Relaxed structures from a DFT study of one Ne atom on free-standing pristine monolayer 1H-WS2

They can include metastable forms, forms that only their symmetry keeps from distorting, and reference structures, such as a clean host or a free molecule. Many lattices were held, and may come from another functional. Learned potentials proposed many of the starting structures, and made any amorphous part.

A sheet (1 Ne, 54 S and 27 W atoms), relaxed in r2SCAN+rVV10:
82
Lattice="14.2861 8.2481 0 -14.2861 8.2481 0 0 0 17" pbc="T T F"
S -1.587 0.916 5.461
S 1.586 0.916 5.461
S -6.35 3.666 5.462
S -3.175 3.665 5.462
S -0.001 3.665 5.462
S 3.174 3.665 5.462
S 6.349 3.666 5.462
S -11.112 6.415 5.462
S -7.937 6.415 5.462
S -4.763 6.415 5.462
S -1.588 6.414 5.462
S 1.587 6.415 5.462
S 4.762 6.415 5.462
S 7.936 6.415 5.462
S 11.111 6.415 5.462
S -9.524 9.164 5.462
S -6.35 9.164 5.462
S -3.175 9.164 5.462
S 0 9.164 5.461
S 3.174 9.164 5.462
S 6.349 9.164 5.462
S 9.523 9.164 5.462
S -4.762 11.914 5.462
S -1.588 11.914 5.462
S 1.587 11.914 5.462
S 4.761 11.914 5.462
S -0.001 14.664 5.461
W -3.174 1.832 7.022
W 0 1.831 7.023
W 3.173 1.832 7.022
W -7.937 4.582 7.022
W -4.763 4.582 7.022
W -1.588 4.581 7.022
W 1.587 4.581 7.022
W 4.762 4.582 7.022
W 7.936 4.582 7.022
W -12.7 7.332 7.023
W -9.525 7.332 7.022
W -6.35 7.331 7.022
W -3.175 7.331 7.022
W -0.001 7.331 7.022
W 3.174 7.331 7.022
W 6.349 7.331 7.022
W 9.524 7.332 7.023
W 12.699 7.332 7.023
W -7.937 10.081 7.022
W -4.762 10.081 7.022
W -1.588 10.081 7.022
W 1.587 10.081 7.022
W 4.761 10.081 7.022
W 7.936 10.081 7.022
W -3.175 12.831 7.022
W -0.001 12.831 7.022
W 3.174 12.831 7.022
S -1.588 0.916 8.584
S 1.587 0.916 8.583
S -6.35 3.666 8.582
S -3.175 3.665 8.582
S -0.001 3.665 8.583
S 3.174 3.665 8.582
S 6.349 3.665 8.582
S -11.112 6.415 8.583
S -7.937 6.415 8.582
S -4.763 6.415 8.582
S -1.588 6.415 8.582
S 1.587 6.415 8.582
S 4.761 6.415 8.582
S 7.936 6.415 8.582
S 11.111 6.415 8.584
S -9.525 9.165 8.582
S -6.35 9.164 8.582
S -3.175 9.164 8.582
S 0 9.164 8.582
S 3.174 9.164 8.582
S 6.349 9.164 8.582
S 9.524 9.165 8.582
S -4.762 11.914 8.582
S -1.587 11.914 8.582
S 1.586 11.914 8.582
S 4.761 11.914 8.582
S 0 14.663 8.584
Ne 0.046 0.043 11.539

A sheet (1 Ne, 54 S and 27 W atoms), relaxed in r2SCAN+rVV10:
82
Lattice="14.2861 8.2481 0 -14.2861 8.2481 0 0 0 17" pbc="T T F"
S -1.588 0.916 5.467
S 1.586 0.917 5.466
S -6.35 3.666 5.466
S -3.176 3.666 5.466
S -0.001 3.666 5.466
S 3.174 3.666 5.466
S 6.348 3.666 5.466
S -11.112 6.415 5.466
S -7.938 6.415 5.466
S -4.763 6.415 5.466
S -1.588 6.416 5.466
S 1.586 6.416 5.466
S 4.761 6.416 5.466
S 7.936 6.415 5.466
S 11.111 6.416 5.466
S -9.525 9.165 5.466
S -6.35 9.165 5.466
S -3.176 9.165 5.466
S -0.001 9.165 5.465
S 3.174 9.165 5.466
S 6.348 9.165 5.467
S 9.523 9.165 5.466
S -4.763 11.914 5.466
S -1.588 11.915 5.466
S 1.586 11.915 5.466
S 4.761 11.914 5.466
S -0.001 14.664 5.466
W -3.175 1.833 7.027
W -0.001 1.833 7.027
W 3.173 1.833 7.026
W -7.938 4.583 7.026
W -4.763 4.582 7.026
W -1.588 4.583 7.026
W 1.586 4.583 7.026
W 4.761 4.582 7.026
W 7.935 4.583 7.026
W -12.699 7.332 7.026
W -9.525 7.332 7.026
W -6.35 7.332 7.026
W -3.176 7.332 7.026
W -0.001 7.332 7.026
W 3.173 7.332 7.026
W 6.349 7.332 7.026
W 9.523 7.332 7.026
W 12.698 7.332 7.027
W -7.938 10.082 7.026
W -4.763 10.082 7.026
W -1.588 10.081 7.025
W 1.586 10.081 7.026
W 4.761 10.082 7.026
W 7.936 10.081 7.026
W -3.176 12.831 7.026
W -0.001 12.831 7.026
W 3.174 12.831 7.027
S -1.588 0.916 8.587
S 1.586 0.916 8.587
S -6.35 3.666 8.587
S -3.176 3.666 8.587
S -0.001 3.666 8.587
S 3.174 3.666 8.586
S 6.348 3.666 8.586
S -11.112 6.416 8.586
S -7.938 6.416 8.586
S -4.763 6.416 8.586
S -1.588 6.416 8.586
S 1.586 6.416 8.586
S 4.761 6.415 8.586
S 7.936 6.415 8.586
S 11.11 6.416 8.586
S -9.525 9.165 8.586
S -6.351 9.165 8.586
S -3.176 9.165 8.586
S -0.001 9.165 8.586
S 3.173 9.165 8.586
S 6.349 9.165 8.586
S 9.523 9.165 8.587
S -4.763 11.914 8.587
S -1.588 11.914 8.586
S 1.586 11.915 8.587
S 4.761 11.914 8.587
S 0 14.665 8.586
Ne -1.595 13.744 11.535

A sheet (1 Ne, 54 S and 27 W atoms), relaxed in r2SCAN+rVV10:
82
Lattice="14.2861 8.2481 0 -14.2861 8.2481 0 0 0 17" pbc="T T F"
S 1.593 0.944 6.94
S -1.587 1.063 6.889
S 6.305 3.648 6.935
S -6.34 3.672 6.933
S -3.181 3.712 6.935
S 0.007 3.712 6.935
S 3.164 3.671 6.933
S -11.084 6.407 6.94
S -7.936 6.404 6.933
S -4.772 6.421 6.933
S -1.588 6.431 6.936
S 1.597 6.421 6.933
S 4.762 6.404 6.933
S 7.91 6.407 6.941
S -6.387 9.136 6.935
S -3.196 9.146 6.94
S 0.021 9.145 6.941
S 3.212 9.135 6.936
S -9.539 9.156 6.936
S 6.363 9.156 6.937
S 9.518 9.192 6.94
S -4.889 11.841 6.89
S 1.715 11.84 6.889
S 4.806 11.896 6.935
S 0.083 14.711 6.95
S 11.029 6.463 6.951
S -1.587 11.818 6.95
W 3.172 1.847 8.5
W -3.169 1.894 8.5
W -0.005 1.894 8.5
W -7.916 4.578 8.499
W -4.769 4.602 8.5
W -1.587 4.614 8.5
W 1.594 4.602 8.5
W 4.741 4.578 8.5
W -9.513 7.323 8.499
W -6.363 7.316 8.499
W -3.188 7.327 8.5
W 0.013 7.327 8.5
W 3.189 7.316 8.5
W 6.338 7.322 8.5
W -12.645 7.363 8.5
W 9.47 7.363 8.5
W 12.699 7.62 8.5
W -1.587 10.019 8.5
W -7.965 10.065 8.5
W -4.818 10.055 8.5
W 1.644 10.054 8.5
W 4.79 10.065 8.5
W 7.939 10.095 8.5
W -3.424 12.687 8.5
W 0.25 12.686 8.5
W -6.401 12.795 8.5
W 3.226 12.795 8.5
Ne -1.586 13.747 8.501
S 1.593 0.944 10.06
S -1.587 1.064 10.111
S 6.305 3.648 10.064
S -6.34 3.672 10.066
S -3.182 3.713 10.064
S 0.007 3.713 10.064
S 3.164 3.671 10.066
S -11.084 6.407 10.059
S -7.936 6.404 10.066
S -4.772 6.421 10.066
S -1.588 6.431 10.063
S 1.597 6.42 10.066
S 4.762 6.403 10.066
S 7.909 6.407 10.06
S 11.029 6.463 10.05
S -6.387 9.136 10.064
S -3.196 9.145 10.059
S 0.021 9.145 10.059
S 3.212 9.135 10.064
S -9.539 9.156 10.063
S 6.363 9.157 10.063
S 9.518 9.193 10.06
S -4.889 11.84 10.111
S -1.587 11.817 10.051
S 1.715 11.84 10.111
S 4.806 11.897 10.064
S 0.084 14.711 10.051

A sheet (1 Ne, 54 S and 27 W atoms), relaxed in r2SCAN+rVV10:
82
Lattice="14.2861 8.2481 0 -14.2861 8.2481 0 0 0 17" pbc="T T F"
Ne -1.619 13.72 5.486
S -1.586 0.916 8.392
S 1.587 0.916 8.392
S -6.349 3.666 8.392
S -3.174 3.666 8.392
S 0.001 3.666 8.392
S 3.175 3.666 8.392
S 6.35 3.665 8.392
S -11.111 6.415 8.392
S -7.936 6.415 8.392
S -4.761 6.415 8.393
S -1.587 6.415 8.393
S 1.588 6.415 8.392
S 4.763 6.415 8.392
S 7.938 6.415 8.392
S 11.112 6.415 8.393
S -9.523 9.164 8.392
S -6.349 9.164 8.393
S -3.174 9.165 8.394
S 0 9.164 8.393
S 3.175 9.164 8.392
S 6.35 9.164 8.392
S 9.525 9.164 8.392
S -4.761 11.914 8.393
S -1.586 11.913 8.394
S 1.588 11.914 8.392
S 4.763 11.914 8.392
S 0.001 14.664 8.393
W -3.174 1.833 9.952
W 0.001 1.833 9.952
W 3.175 1.832 9.952
W -7.936 4.582 9.952
W -4.761 4.582 9.952
W -1.587 4.582 9.952
W 1.588 4.582 9.952
W 4.763 4.582 9.952
W 7.937 4.582 9.953
W -12.698 7.332 9.953
W -9.524 7.331 9.952
W -6.349 7.331 9.953
W -3.174 7.332 9.953
W 0.001 7.332 9.953
W 3.175 7.331 9.952
W 6.35 7.331 9.952
W 9.524 7.332 9.953
W 12.7 7.332 9.953
W -7.936 10.081 9.953
W -4.762 10.081 9.953
W -1.586 10.08 9.954
W 1.588 10.081 9.953
W 4.763 10.081 9.952
W 7.938 10.081 9.952
W -3.174 12.83 9.953
W 0.001 12.831 9.953
W 3.176 12.83 9.952
S -1.586 0.916 11.512
S 1.587 0.916 11.512
S -6.349 3.665 11.513
S -3.174 3.665 11.512
S 0.001 3.666 11.512
S 3.175 3.665 11.512
S 6.35 3.666 11.513
S -11.111 6.415 11.513
S -7.936 6.415 11.513
S -4.762 6.415 11.513
S -1.587 6.415 11.513
S 1.588 6.415 11.513
S 4.763 6.415 11.512
S 7.937 6.415 11.513
S 11.112 6.415 11.513
S -9.524 9.164 11.512
S -6.349 9.164 11.513
S -3.174 9.164 11.513
S 0.001 9.164 11.514
S 3.175 9.164 11.512
S 6.35 9.164 11.512
S 9.525 9.165 11.512
S -4.762 11.914 11.513
S -1.587 11.914 11.513
S 1.588 11.914 11.513
S 4.763 11.914 11.512
S 0.001 14.664 11.513
